Relaxed point defects in Cu2CdGeTe2Se2 (C2)

Each is one defect in a periodic cell, named by the atoms that it adds and removes. Nearby atoms may have rearranged, and its site needn't be the most stable one. Unless it was free, the lattice is the bulk crystal's, which may come from another functional.

One Se vacancy (Cd6Cu12Ge6Se11Te12, charge -2), relaxed in r2SCAN+rVV10:
47
Lattice="-3.7469 8.93 -5.3154 3.7469 8.93 5.3154 5.3412 0 -10.6174" pbc="T T T"
Cd 2.47 11.011 -14.399
Cu 2.877 5.871 -11.987
Cu 3.069 12.105 -12.034
Te 1.031 7.589 -11.437
Cd 5.27 8.851 -10.634
Cd 5.314 14.891 -10.536
Te 3.479 4.4 -9.981
Te 3.119 10.567 -10.019
Cu 1.296 8.888 -9.26
Se 5.951 7.385 -8.523
Se -0.483 10.364 -8.548
Se 5.985 13.333 -8.503
Ge 4.07 0.422 -8.12
Ge 3.954 6.053 -8.073
Ge 3.961 12.073 -8.001
Se 1.993 7.391 -7.493
Se 1.943 13.346 -7.45
Cu 0.143 6.011 -6.789
Cu 6.646 8.949 -6.819
Cu 0.072 11.968 -6.817
Te 4.746 4.531 -6.074
Te -1.662 7.674 -5.988
Te 4.823 10.585 -6.026
Cd 2.558 2.848 -5.393
Cd 2.773 8.79 -5.358
Cd 2.677 14.86 -5.368
Te 0.482 4.624 -4.658
Te 0.702 10.599 -4.723
Te 6.886 7.591 -4.644
Cu 5.125 5.89 -3.93
Cu -1.045 8.997 -3.898
Cu 5.206 11.975 -3.886
Se 3.286 7.31 -3.214
Se 3.364 13.39 -3.229
Ge 1.209 0.225 -2.679
Ge 1.378 12.102 -2.675
Ge 1.287 6.056 -2.615
Se -0.717 7.403 -2.159
Se 5.605 10.329 -2.162
Se -0.545 13.506 -2.155
Cu 3.84 8.879 -1.483
Te 1.878 4.444 -0.658
Te 2.071 10.559 -0.673
Te 4.231 7.562 0.656
Cu 2.388 5.933 1.326
Cu 2.475 11.852 1.516
Se 3.108 10.454 3.347

One Se vacancy (Cd6Cu12Ge6Se11Te12, charge -1, atomic moments summing to 0.7 μB), relaxed in r2SCAN+rVV10:
47
Lattice="-3.7469 8.93 -5.3154 3.7469 8.93 5.3154 5.3412 0 -10.6174" pbc="T T T"
Cd 2.388 11.04 -14.445
Cu 2.863 5.881 -12.018
Cu 3.038 12.133 -11.99
Te 1.044 7.605 -11.436
Cd 5.297 8.847 -10.639
Cd 5.291 14.844 -10.565
Te 3.472 4.418 -9.995
Te 3.141 10.561 -10
Cu 1.313 8.899 -9.253
Se 5.969 7.394 -8.517
Se -0.483 10.354 -8.54
Se 5.974 13.315 -8.507
Ge 4.098 0.359 -8.128
Ge 3.96 6.073 -8.086
Ge 3.96 12.062 -7.987
Se 1.988 7.386 -7.497
Se 1.956 13.346 -7.437
Cu 0.143 6.009 -6.779
Cu 6.647 8.965 -6.808
Cu 0.083 11.971 -6.83
Te 4.736 4.564 -6.07
Te -1.687 7.651 -5.986
Te 4.792 10.568 -6.01
Cd 2.568 2.852 -5.371
Cd 2.68 14.863 -5.354
Cd 2.728 8.778 -5.342
Te 0.478 4.617 -4.655
Te 0.64 10.614 -4.714
Te 6.891 7.589 -4.647
Cu 5.129 5.886 -3.911
Cu -1.067 8.978 -3.91
Cu 5.216 11.969 -3.887
Se 3.291 7.299 -3.197
Se 3.371 13.388 -3.227
Ge 1.207 0.224 -2.668
Ge 1.385 12.101 -2.678
Ge 1.28 6.038 -2.609
Se -0.712 7.397 -2.158
Se 5.679 10.33 -2.173
Se -0.575 13.472 -2.201
Cu 3.857 8.909 -1.514
Te 2.095 10.572 -0.678
Te 1.896 4.436 -0.639
Te 4.256 7.594 0.638
Cu 2.415 5.971 1.302
Cu 2.478 11.85 1.524
Se 3.117 10.462 3.364

One Te vacancy (Cd6Cu12Ge6Se12Te11, charge -2), loosely relaxed in r2SCAN+rVV10:
47
Lattice="-3.7469 8.93 -5.3154 3.7469 8.93 5.3154 5.3412 0 -10.6174" pbc="T T T"
Se 2.295 10.454 -13.797
Cu 3.349 11.746 -12.191
Cu 2.831 5.986 -12.063
Te 1.024 7.663 -11.432
Cd 5.125 8.93 -10.684
Cd 5.288 2.933 -10.556
Cd 5.293 14.824 -10.51
Te 3.038 10.729 -9.958
Te 3.269 4.695 -9.916
Cu 1.468 8.843 -9.2
Se 5.848 7.393 -8.69
Se 6.073 13.32 -8.481
Se -0.392 10.267 -8.442
Ge 4.052 12.082 -7.937
Ge 4.207 5.807 -7.591
Se 2.117 7.318 -7.486
Se 2.028 13.287 -7.244
Cu 6.549 8.845 -6.9
Cu 0.218 6.051 -6.753
Cu 0.15 11.852 -6.745
Te 4.884 10.542 -5.98
Te -1.654 7.587 -5.916
Cd 2.749 8.796 -5.445
Cd 2.38 2.556 -5.204
Te 6.504 6.909 -5.185
Cd 2.783 14.896 -5.225
Te 0.643 4.65 -4.641
Te 0.663 10.533 -4.634
Cu -1.238 9.061 -3.856
Cu 5.214 11.994 -3.887
Cu 5.158 6.1 -3.292
Se 3.279 7.466 -3.15
Ge 7.677 8.951 -3.083
Se 3.394 13.374 -3.134
Ge 1.388 12.113 -2.681
Ge 1.295 0.123 -2.593
Ge 1.325 6.15 -2.591
Se -0.713 7.401 -2.199
Se 5.774 10.424 -2.177
Se -0.558 13.464 -2.174
Cu 3.979 9.027 -1.436
Te 2.139 4.59 -0.67
Te 2.046 10.567 -0.67
Te 4.296 7.609 0.681
Cu 2.403 6.028 1.419
Cu 2.586 11.898 1.463
Se 3.063 10.334 3.238

One Cu vacancy (Cd6Cu11Ge6Se12Te12, charge -1), relaxed in r2SCAN+rVV10:
47
Lattice="-3.7469 8.93 -5.3154 3.7469 8.93 5.3154 5.3412 0 -10.6174" pbc="T T T"
Se 2.292 10.257 -13.831
Cu 2.858 11.863 -12.16
Cu 2.959 5.976 -12.097
Te 1.061 7.561 -11.322
Cd 5.359 2.847 -10.567
Te 3.223 4.606 -9.955
Te 3.223 10.547 -9.97
Cu 1.418 8.907 -9.17
Se 5.985 7.398 -8.528
Se -0.413 10.35 -8.532
Se 6.015 13.335 -8.494
Ge 4.017 0.189 -7.968
Ge 3.998 6.122 -7.966
Ge 4.019 12.055 -7.984
Se 1.985 7.362 -7.417
Se 2 13.287 -7.431
Cu 6.607 8.915 -6.759
Cu 0.075 5.987 -6.734
Cu 0.244 11.791 -6.701
Te 4.836 4.596 -6.012
Te 4.772 10.539 -5.987
Te -1.56 7.742 -5.9
Cd 2.689 2.899 -5.33
Cd 2.574 8.891 -5.288
Cd 2.668 14.794 -5.327
Te 0.557 4.581 -4.636
Te 6.972 7.563 -4.611
Te 0.396 10.481 -4.525
Cu 5.152 11.902 -3.854
Cu 5.151 5.927 -3.843
Se 3.315 7.352 -3.204
Se 3.333 13.354 -3.182
Ge 1.357 0.126 -2.652
Ge 1.329 12.071 -2.699
Ge 1.324 6.074 -2.627
Se -0.625 7.388 -2.259
Se 5.737 10.346 -2.116
Se -0.635 13.361 -2.081
Cu 3.906 8.903 -1.467
Te 2.164 4.552 -0.672
Te 2.112 10.565 -0.7
Cd -0.018 8.795 -0.106
Cd 0.11 14.876 -0.005
Te 4.276 7.564 0.68
Cu 2.463 5.93 1.469
Cu 2.485 11.89 1.456
Se 3.102 10.343 3.189

One Cd vacancy (Cd5Cu12Ge6Se12Te12, charge -2), relaxed in r2SCAN+rVV10:
47
Lattice="-3.7469 8.93 -5.3154 3.7469 8.93 5.3154 5.3412 0 -10.6174" pbc="T T T"
Se 2.171 10.459 -13.966
Cu 2.837 11.84 -12.148
Cu 2.937 5.869 -12.019
Te 1.099 7.525 -11.303
Te 3.468 4.47 -9.963
Te 3.196 10.564 -9.95
Cu 1.388 8.912 -9.166
Se 5.989 7.391 -8.477
Se -0.45 10.34 -8.507
Se 6.017 13.318 -8.501
Ge 4.101 0.185 -7.964
Ge 3.975 6.082 -8.03
Ge 3.997 12.071 -7.953
Se 2.012 7.384 -7.415
Se 1.952 13.305 -7.411
Cu 0.185 5.935 -6.772
Cu 6.721 8.966 -6.797
Cu 0.06 11.938 -6.742
Te 4.812 4.614 -6.013
Te -1.62 7.591 -6.009
Te 4.833 10.548 -5.997
Cd 2.672 2.908 -5.311
Cd 2.672 8.885 -5.312
Cd 2.671 14.798 -5.312
Te 0.534 4.615 -4.609
Te 6.965 7.592 -4.612
Te 0.511 10.546 -4.624
Cu 5.282 11.941 -3.878
Cu 5.16 5.934 -3.848
Cu -1.377 8.964 -3.823
Se 3.333 7.384 -3.209
Se 3.389 13.309 -3.211
Ge 1.246 0.184 -2.654
Ge 1.347 12.072 -2.67
Ge 1.369 6.084 -2.594
Se -0.647 7.389 -2.146
Se 5.795 10.341 -2.117
Se -0.669 13.325 -2.127
Cu 3.959 8.911 -1.458
Te 1.875 4.472 -0.661
Te 2.149 10.562 -0.675
Cd 0.002 8.841 -0.003
Cd 0.004 14.803 -0.002
Te 4.244 7.529 0.682
Cu 2.401 5.875 1.391
Cu 2.516 11.836 1.519
Se 3.176 10.458 3.341

One Ge vacancy (Cd6Cu12Ge5Se12Te12, charge -4), loosely relaxed in r2SCAN+rVV10:
47
Lattice="-3.7469 8.93 -5.3154 3.7469 8.93 5.3154 5.3412 0 -10.6174" pbc="T T T"
Se 2.199 10.238 -13.717
Cu 2.865 11.866 -12.159
Cu 2.741 5.988 -12.027
Te 0.98 7.728 -11.503
Cd 5.238 8.83 -10.622
Cd 5.168 14.923 -10.593
Cd 5.392 2.756 -10.404
Te 3.21 4.562 -9.952
Te 3.132 10.556 -9.941
Cu 1.336 8.822 -9.253
Se 5.989 7.378 -8.499
Se -0.415 10.365 -8.534
Se 6.008 13.368 -8.523
Ge 4.009 6.06 -7.965
Ge 4.008 12.072 -7.965
Se 2.028 7.378 -7.429
Se 2.008 13.366 -7.404
Cu 0.187 5.942 -6.759
Cu 0.201 11.896 -6.771
Cu 6.664 8.82 -6.67
Te 4.797 4.569 -5.972
Te -1.614 7.588 -5.985
Te 4.88 10.557 -5.989
Cd 2.624 2.759 -5.526
Cd 2.778 8.829 -5.307
Cd 2.848 14.921 -5.334
Te 0.583 4.572 -4.628
Te 0.614 10.525 -4.643
Te 7.037 7.726 -4.423
Cu 5.278 5.986 -3.898
Cu -1.289 8.981 -3.821
Cu 5.141 11.862 -3.768
Se 3.385 7.35 -3.175
Se 3.313 13.355 -3.202
Ge 1.335 0.173 -2.656
Ge 1.338 6.131 -2.656
Ge 1.337 12.075 -2.655
Se 5.814 10.238 -2.209
Se -0.709 7.351 -2.137
Se -0.644 13.349 -2.104
Cu 3.962 8.978 -1.489
Te 2.091 4.574 -0.681
Te 2.061 10.525 -0.667
Te 4.288 7.586 0.674
Cu 2.487 5.94 1.453
Cu 2.473 11.895 1.464
Se 3.084 10.36 3.225

One Ge vacancy (Cd6Cu12Ge5Se12Te12, charge -3, atomic moments summing to 0.8 μB), loosely relaxed in r2SCAN+rVV10:
47
Lattice="-3.7469 8.93 -5.3154 3.7469 8.93 5.3154 5.3412 0 -10.6174" pbc="T T T"
Se 2.226 10.247 -13.715
Cu 2.873 11.877 -12.165
Cu 2.71 6.004 -12.025
Te 0.971 7.763 -11.52
Cd 5.248 8.815 -10.623
Cd 5.151 14.917 -10.575
Cd 5.364 2.757 -10.409
Te 3.205 4.571 -9.96
Te 3.15 10.559 -9.944
Cu 1.369 8.825 -9.258
Se 5.994 7.371 -8.496
Se -0.407 10.35 -8.536
Se 6.003 13.369 -8.517
Ge 4.006 6.059 -7.964
Ge 4.006 12.068 -7.964
Se 2.02 7.372 -7.431
Se 2.011 13.369 -7.411
Cu 0.174 5.946 -6.754
Cu 0.206 11.898 -6.779
Cu 6.642 8.825 -6.67
Te 4.807 4.573 -5.966
Te -1.631 7.584 -5.973
Te 4.863 10.558 -5.987
Cd 2.653 2.758 -5.518
Cd 2.766 8.816 -5.305
Cd 2.864 14.914 -5.35
Te 0.585 4.555 -4.639
Te 0.61 10.528 -4.645
Te 7.04 7.766 -4.406
Cu 5.305 6.004 -3.902
Cu -1.262 8.977 -3.813
Cu 5.141 11.872 -3.764
Se 3.382 7.334 -3.177
Se 3.315 13.358 -3.207
Ge 1.336 0.168 -2.656
Ge 1.336 6.102 -2.655
Ge 1.337 12.073 -2.655
Se 5.785 10.245 -2.21
Se -0.711 7.335 -2.134
Se -0.641 13.36 -2.099
Cu 3.934 8.974 -1.495
Te 2.088 4.556 -0.671
Te 2.065 10.527 -0.665
Te 4.303 7.581 0.664
Cu 2.497 5.944 1.446
Cu 2.466 11.898 1.47
Se 3.08 10.35 3.226

One interstitial Se atom (Cd6Cu12Ge6Se13Te12, charge -2), loosely relaxed in r2SCAN+rVV10:
49
Lattice="-3.7469 8.93 -5.3154 3.7469 8.93 5.3154 5.3412 0 -10.6174" pbc="T T T"
Se 2.319 10.297 -13.774
Cu 2.913 5.829 -12.217
Cu 2.983 11.785 -12.048
Te 1.212 7.586 -11.237
Cd 4.972 14.709 -10.733
Cd 5.335 8.704 -10.536
Te 3.41 4.288 -10.272
Te 3.215 10.456 -9.911
Cu 1.093 9.249 -9.234
Se 5.946 13.351 -8.689
Se -0.674 10.681 -8.646
Se 2.488 6.156 -8.546
Se 6.264 7.342 -8.498
Ge 4.038 12.034 -8.003
Ge 4.05 0.115 -7.91
Se 2.09 13.304 -7.361
Se 1.083 7.886 -7.291
Ge 4.264 6.858 -7.121
Cu -0.397 6.068 -6.771
Cu 6.719 8.988 -6.816
Cu 0.246 11.864 -6.77
Te 4.776 10.499 -6.08
Te 4.983 4.544 -5.995
Te -2.115 7.697 -5.93
Cd 2.615 3.174 -5.561
Cd 2.818 8.579 -5.451
Cd 2.884 14.747 -5.269
Te 0.467 4.754 -4.759
Te 0.676 10.43 -4.705
Te 6.836 7.657 -4.596
Cu 5.208 11.85 -3.99
Cu -1.189 8.914 -3.858
Cu 5.19 5.844 -3.799
Se 3.365 7.315 -3.167
Se 3.381 13.261 -3.118
Ge 1.294 0.227 -2.756
Ge 1.342 6.079 -2.678
Ge 1.378 11.951 -2.733
Se -0.63 13.21 -2.257
Se 5.791 10.384 -2.17
Se -0.639 7.351 -2.139
Cu 3.981 8.954 -1.497
Te 2.222 4.598 -0.703
Te 2.084 10.472 -0.707
Cd 0.251 2.722 -0.045
Te 4.466 7.556 0.591
Cu 2.499 11.967 1.319
Cu 2.698 5.926 1.398
Se 3.102 10.458 3.072

One interstitial Se atom (Cd6Cu12Ge6Se13Te12, charge -1, atomic moments summing to 0.7 μB), loosely relaxed in r2SCAN+rVV10:
49
Lattice="-3.7469 8.93 -5.3154 3.7469 8.93 5.3154 5.3412 0 -10.6174" pbc="T T T"
Se 2.315 10.319 -13.775
Cu 2.879 5.854 -12.215
Cu 3.002 11.785 -12.032
Te 1.173 7.597 -11.267
Cd 5.049 14.719 -10.752
Cd 5.356 8.698 -10.528
Te 3.346 4.26 -10.31
Te 3.234 10.453 -9.901
Cu 1.07 9.276 -9.296
Se 5.95 13.349 -8.689
Se -0.673 10.693 -8.632
Se 2.458 6.109 -8.515
Se 6.254 7.33 -8.482
Ge 4.035 12.047 -8.001
Ge 4.057 0.119 -7.943
Se 1.114 7.905 -7.357
Se 2.071 13.292 -7.361
Ge 4.271 6.83 -7.099
Cu -0.324 6.086 -6.777
Cu 6.737 8.973 -6.808
Cu 0.222 11.875 -6.74
Te 4.811 10.503 -6.067
Te 4.99 4.533 -5.979
Te -2.044 7.713 -5.94
Cd 2.622 3.169 -5.554
Cd 2.799 8.605 -5.445
Cd 2.854 14.751 -5.284
Te 0.469 4.75 -4.751
Te 0.663 10.427 -4.695
Te 6.871 7.633 -4.608
Cu 5.165 11.838 -3.952
Cu 5.204 5.85 -3.8
Cu -1.205 8.917 -3.842
Se 3.372 7.314 -3.182
Se 3.347 13.274 -3.124
Ge 1.301 0.236 -2.767
Ge 1.343 6.085 -2.68
Ge 1.371 11.936 -2.719
Se -0.626 13.207 -2.254
Se 5.796 10.367 -2.157
Se -0.649 7.347 -2.127
Cu 3.971 8.944 -1.509
Te 2.192 4.613 -0.694
Te 2.097 10.47 -0.699
Cd 0.239 2.722 -0.056
Te 4.452 7.56 0.594
Cu 2.498 11.965 1.324
Cu 2.695 5.928 1.412
Se 3.105 10.448 3.069

One interstitial Te atom (Cd6Cu12Ge6Se12Te13, charge -2), relaxed in r2SCAN+rVV10:
49
Lattice="-3.7469 8.93 -5.3154 3.7469 8.93 5.3154 5.3412 0 -10.6174" pbc="T T T"
Se 2.282 10.183 -13.669
Ge 0.288 8.912 -13.107
Cu 2.921 5.883 -12.224
Cu 2.852 11.778 -12.016
Te 1.152 7.405 -11.085
Cd 4.885 14.658 -10.706
Cd 5.321 8.691 -10.561
Te 4.033 4.65 -10.309
Te 3.23 10.459 -9.878
Cu 1.224 9.122 -9.167
Se -0.663 10.533 -8.708
Se 5.923 13.364 -8.642
Se 6.158 7.339 -8.481
Te 2.183 5.696 -8.387
Ge 4.038 12.034 -7.941
Se 2.041 13.25 -7.351
Ge 4.189 6.841 -7.071
Se 1.071 8.048 -7.077
Cu -0.298 6.069 -6.884
Cu 0.195 11.797 -6.864
Cu 6.633 8.977 -6.797
Te -2.17 7.578 -6.014
Te 4.902 4.549 -5.894
Te 4.92 10.706 -5.893
Cd 2.537 3.148 -5.491
Cd 2.961 8.738 -5.391
Cd 2.662 14.7 -5.22
Te 0.382 4.744 -4.756
Te 0.598 10.414 -4.744
Te 6.785 7.65 -4.556
Cu -1.279 8.882 -4.007
Cu 6.025 12.045 -3.973
Cu 5.166 5.846 -3.73
Se 3.326 7.321 -3.17
Se 3.091 13.194 -3.113
Ge 1.295 6.081 -2.702
Ge 1.103 11.96 -2.732
Se -0.851 13.262 -2.274
Se -0.653 7.422 -2.219
Se 5.847 10.42 -2.211
Cu 3.939 9.078 -1.62
Te 2.182 4.513 -0.789
Te 1.994 10.505 -0.743
Cd 0.266 2.408 -0.04
Te 4.31 7.599 0.476
Cu 2.559 5.924 1.281
Cu 2.427 11.947 1.326
Ge 4.998 9.071 2.5
Se 3.065 10.387 3.023

One interstitial Te atom (Cd6Cu12Ge6Se12Te13, charge -1, atomic moments summing to 0.7 μB), loosely relaxed in r2SCAN+rVV10:
49
Lattice="-3.7469 8.93 -5.3154 3.7469 8.93 5.3154 5.3412 0 -10.6174" pbc="T T T"
Se 2.295 10.257 -13.757
Cu 2.849 5.888 -12.232
Cu 2.964 11.757 -12.042
Te 1.1 7.543 -11.238
Cd 5.025 14.698 -10.718
Cd 5.331 8.667 -10.525
Te 3.518 4.303 -10.372
Te 3.226 10.43 -9.915
Cu 1.064 9.27 -9.335
Se -0.718 10.654 -8.652
Se 5.916 13.324 -8.658
Se 6.184 7.299 -8.467
Te 2.285 5.985 -8.43
Ge 4.011 12.006 -7.988
Ge 4.013 0.107 -7.911
Se 2.038 13.237 -7.369
Se 1.111 8.125 -7.242
Ge 4.301 6.84 -6.959
Cu -0.107 6.087 -6.848
Cu 6.661 8.941 -6.787
Cu 0.18 11.836 -6.762
Te -2.01 7.585 -5.997
Te 4.821 10.559 -6.007
Te 4.961 4.484 -5.935
Cd 2.565 3.147 -5.549
Cd 2.832 8.705 -5.328
Cd 2.746 14.71 -5.294
Te 0.416 4.715 -4.725
Te 0.584 10.429 -4.676
Te 6.866 7.615 -4.588
Cu -1.271 8.856 -3.912
Cu 5.272 12.021 -3.941
Cu 5.206 5.833 -3.782
Se 3.36 7.282 -3.157
Se 3.227 13.222 -3.142
Ge 1.274 0.175 -2.778
Ge 1.308 6.077 -2.68
Ge 1.25 11.919 -2.688
Se 5.761 10.394 -2.197
Se -0.709 13.226 -2.237
Se -0.67 7.359 -2.145
Cu 3.958 8.961 -1.527
Te 2.174 4.589 -0.71
Te 2.053 10.445 -0.699
Cd 0.3 2.597 -0.072
Te 4.38 7.547 0.57
Cu 2.441 11.918 1.346
Cu 2.624 5.913 1.393
Se 3.074 10.379 3.072

One interstitial Cu atom (Cd6Cu13Ge6Se12Te12, charge +1), relaxed in r2SCAN+rVV10:
49
Lattice="-3.7469 8.93 -5.3154 3.7469 8.93 5.3154 5.3412 0 -10.6174" pbc="T T T"
Se 2.279 10.24 -13.913
Cu 2.829 5.93 -12.177
Cu 2.737 11.843 -12.2
Te 1.079 7.543 -11.286
Cd 5.312 14.785 -10.652
Cd 5.321 8.912 -10.621
Te 3.173 10.59 -9.967
Te 3.222 4.637 -9.934
Cu 1.417 8.927 -9.173
Se 6.017 7.415 -8.524
Se -0.411 10.339 -8.497
Se 5.99 13.307 -8.547
Ge 3.998 0.055 -7.973
Cu 4.04 2.813 -8.042
Ge 3.997 6.225 -7.973
Ge 3.996 12.073 -7.973
Se 1.988 7.424 -7.417
Se 2.007 13.32 -7.413
Cu 0.194 5.929 -6.831
Cu 6.59 8.942 -6.785
Cu 0.184 11.887 -6.783
Te 4.769 4.608 -6.041
Te -1.62 7.541 -6.026
Te 4.825 10.592 -5.984
Cd 2.685 8.904 -5.307
Cd 2.679 14.782 -5.293
Cd 2.6 2.908 -5.226
Te 6.919 7.555 -4.671
Te 0.493 4.637 -4.647
Te 0.537 10.57 -4.638
Cu -1.093 8.806 -3.889
Cu 5.184 5.91 -3.823
Cu 5.28 11.85 -3.759
Se 3.327 7.335 -3.253
Se 3.355 13.285 -3.208
Ge 1.332 0.154 -2.659
Ge 1.331 6.105 -2.662
Ge 1.329 12.066 -2.659
Se -0.651 7.357 -2.076
Se -0.7 13.295 -2.131
Se 5.733 10.265 -2.035
Cu 3.798 8.811 -1.458
Te 2.162 4.619 -0.691
Te 2.138 10.559 -0.691
Cd 0.052 2.907 -0.088
Te 4.287 7.554 0.696
Cu 2.474 5.933 1.474
Cu 2.491 11.889 1.451
Se 3.079 10.348 3.173

One interstitial Ge atom (Cd6Cu12Ge7Se12Te12, charge +2), relaxed in r2SCAN+rVV10:
49
Lattice="-3.7469 8.93 -5.3154 3.7469 8.93 5.3154 5.3412 0 -10.6174" pbc="T T T"
Se 2.241 10.352 -13.857
Cu 2.904 5.896 -12.109
Cu 2.862 11.86 -12.138
Te 1.073 7.559 -11.397
Cd 5.311 2.957 -10.594
Cd 5.28 14.765 -10.611
Te 3.24 10.535 -9.99
Te 3.162 4.629 -9.931
Cu 1.458 8.946 -9.164
Ge -0.307 7.361 -8.622
Se 6.023 7.377 -8.5
Se -0.481 10.383 -8.494
Se 5.968 13.321 -8.511
Ge 3.979 0.196 -8.019
Ge 4.075 6.078 -7.983
Ge 4.004 12.025 -7.99
Se 1.961 13.253 -7.553
Se 2.15 7.436 -7.307
Cu 6.57 8.917 -6.763
Cu 0.166 11.884 -6.761
Cu 0.23 5.945 -6.698
Te 4.828 4.569 -6.013
Te 4.805 10.578 -5.99
Te -1.686 7.634 -5.921
Cd 2.625 14.657 -5.509
Cd 2.664 2.914 -5.368
Cd 2.705 8.959 -5.135
Te 0.526 4.574 -4.598
Te 6.948 7.58 -4.641
Te 0.519 10.588 -4.608
Cu 5.16 5.943 -3.909
Cu -1.232 8.951 -3.776
Cu 5.153 11.9 -3.841
Se 3.36 7.338 -3.17
Se 3.301 13.31 -3.19
Ge 1.341 6.115 -2.657
Ge 1.194 0.23 -2.608
Ge 1.294 12.049 -2.605
Se -0.658 7.361 -2.118
Se 5.73 10.351 -2.125
Se -0.678 13.327 -2.116
Cu 3.958 8.884 -1.45
Te 2.119 4.594 -0.697
Te 2.162 10.536 -0.67
Cd 0.037 8.825 -0.015
Te 4.244 7.571 0.707
Cu 2.463 5.91 1.451
Cu 2.43 11.897 1.457
Se 2.986 10.417 3.234

One interstitial Ge atom (Cd6Cu12Ge7Se12Te12, charge +1, atomic moments summing to 0.7 μB), relaxed in r2SCAN+rVV10:
49
Lattice="-3.7469 8.93 -5.3154 3.7469 8.93 5.3154 5.3412 0 -10.6174" pbc="T T T"
Se 2.259 10.333 -13.862
Cu 2.887 5.908 -12.108
Cu 2.887 11.823 -12.12
Te 1.054 7.558 -11.399
Cd 5.295 2.969 -10.568
Cd 5.274 14.804 -10.642
Te 3.301 10.499 -9.991
Te 3.165 4.649 -9.918
Cu 1.529 8.899 -9.172
Ge -0.417 7.453 -8.606
Se 6.079 7.351 -8.495
Se -0.375 10.342 -8.502
Se 5.929 13.367 -8.529
Ge 3.988 0.188 -8.023
Ge 4.11 6.074 -7.965
Ge 4.002 12.022 -8
Se 1.961 13.248 -7.572
Se 2.181 7.415 -7.331
Cu 6.473 8.927 -6.757
Cu 0.18 11.87 -6.765
Cu 0.261 5.968 -6.717
Te 4.85 4.534 -6.016
Te -1.693 7.637 -5.958
Te 4.723 10.593 -5.955
Cd 2.631 14.641 -5.52
Cd 2.705 2.868 -5.324
Cd 2.655 8.908 -5.164
Te 6.919 7.589 -4.65
Te 0.553 4.561 -4.628
Te 0.507 10.575 -4.604
Cu 5.142 5.934 -3.926
Cu -1.224 8.912 -3.79
Cu 5.145 11.927 -3.821
Se 3.35 7.333 -3.17
Se 3.286 13.332 -3.189
Ge 1.345 6.085 -2.661
Ge 1.073 0.408 -2.58
Ge 1.318 12.029 -2.608
Se -0.647 7.342 -2.113
Se 5.747 10.358 -2.126
Se -0.662 13.296 -2.108
Cu 3.996 8.867 -1.445
Te 2.127 4.575 -0.691
Te 2.198 10.526 -0.669
Cd 0.095 8.787 -0.013
Te 4.313 7.548 0.713
Cu 2.4 11.957 1.424
Cu 2.53 5.89 1.459
Se 2.759 10.561 3.299

Se in place of one Cu atom (Cd6Cu11Ge6Se13Te12, charge +1), relaxed in r2SCAN+rVV10:
48
Lattice="-3.7469 8.93 -5.3154 3.7469 8.93 5.3154 5.3412 0 -10.6174" pbc="T T T"
Se 1.94 10.869 -13.799
Cu 2.874 5.844 -12.106
Cu 2.869 12.081 -11.913
Te 1.183 7.624 -11.403
Te 3.146 4.551 -9.933
Te 3.223 10.543 -9.927
Cu 1.431 8.886 -9.195
Se -0.423 10.313 -8.625
Se 6.02 7.311 -8.471
Se 6.018 13.289 -8.538
Ge 4.001 0.22 -8.012
Ge 4.007 6.077 -7.976
Ge 4.025 12.04 -7.968
Se 1.967 7.294 -7.505
Se 2.025 13.262 -7.359
Cu 0.085 5.889 -6.868
Cu 0.166 11.818 -6.9
Cu 6.54 8.847 -6.718
Te -1.513 7.677 -6.075
Te 4.736 10.495 -5.982
Te 4.748 4.697 -5.891
Cd 2.649 2.92 -5.378
Cd 2.629 8.718 -5.396
Cd 2.779 14.87 -5.356
Te 0.512 4.594 -4.682
Te 7.015 7.528 -4.601
Te 0.404 10.452 -4.611
Cu 5.1 11.84 -3.858
Cu 5.199 5.946 -3.717
Se 3.279 13.28 -3.275
Se 3.358 7.396 -3.22
Se -1.334 9.331 -2.964
Ge 1.347 0.092 -2.754
Ge 1.483 5.992 -2.713
Ge 1.289 12.057 -2.655
Se 5.731 10.327 -2.128
Se -0.638 13.382 -2.09
Se -0.433 7.089 -1.809
Cu 3.928 8.899 -1.473
Te 2.211 4.532 -0.692
Te 2.172 10.564 -0.715
Cd -0.08 2.986 -0.336
Cd 0.168 14.885 -0.017
Cd 0.095 8.906 0.119
Te 4.302 7.516 0.607
Cu 2.501 5.916 1.443
Cu 2.504 11.869 1.46
Se 3.037 10.222 3.099

Se in place of one Cd atom (Cd5Cu12Ge6Se13Te12, charge +2), relaxed in r2SCAN+rVV10:
48
Lattice="-3.7469 8.93 -5.3154 3.7469 8.93 5.3154 5.3412 0 -10.6174" pbc="T T T"
Se 2.319 10.329 -13.669
Cu 2.839 5.931 -12.065
Cu 2.947 11.906 -12.037
Te 1.067 7.573 -11.26
Te 3.255 4.592 -9.971
Te 3.195 10.528 -9.907
Cu 1.387 8.907 -9.103
Se 6.049 7.385 -8.503
Se -0.428 10.359 -8.506
Se 5.952 13.34 -8.495
Ge 4.009 0.14 -7.955
Ge 4.08 6.11 -7.934
Ge 3.978 12.053 -7.947
Se 2.021 7.308 -7.457
Se 1.978 13.344 -7.435
Cu 0.173 5.952 -6.753
Cu 6.615 8.944 -6.785
Cu 0.164 11.925 -6.757
Te 4.842 4.582 -5.979
Te -1.614 7.598 -5.982
Te 4.792 10.54 -5.984
Cd 2.676 2.908 -5.312
Cd 2.676 8.797 -5.312
Cd 2.675 14.78 -5.311
Te 0.51 4.58 -4.64
Te 6.963 7.594 -4.638
Te 0.564 10.541 -4.637
Cu 5.172 5.953 -3.864
Cu 5.186 11.927 -3.863
Cu -1.257 8.946 -3.834
Se 3.328 7.312 -3.162
Se 3.371 13.345 -3.186
Ge 1.346 0.139 -2.669
Ge 1.273 6.111 -2.686
Ge 1.374 12.051 -2.672
Se -0.696 7.385 -2.117
Se 5.78 10.357 -2.117
Se -0.599 13.339 -2.122
Cu 3.962 8.91 -1.515
Te 2.158 10.531 -0.709
Te 2.097 4.594 -0.65
Se 0.009 2.793 -0.003
Cd 0.006 8.856 -0.001
Cd 0.007 14.819 -0.001
Te 4.283 7.572 0.639
Cu 2.511 5.927 1.448
Cu 2.406 11.905 1.422
Se 3.038 10.327 3.05
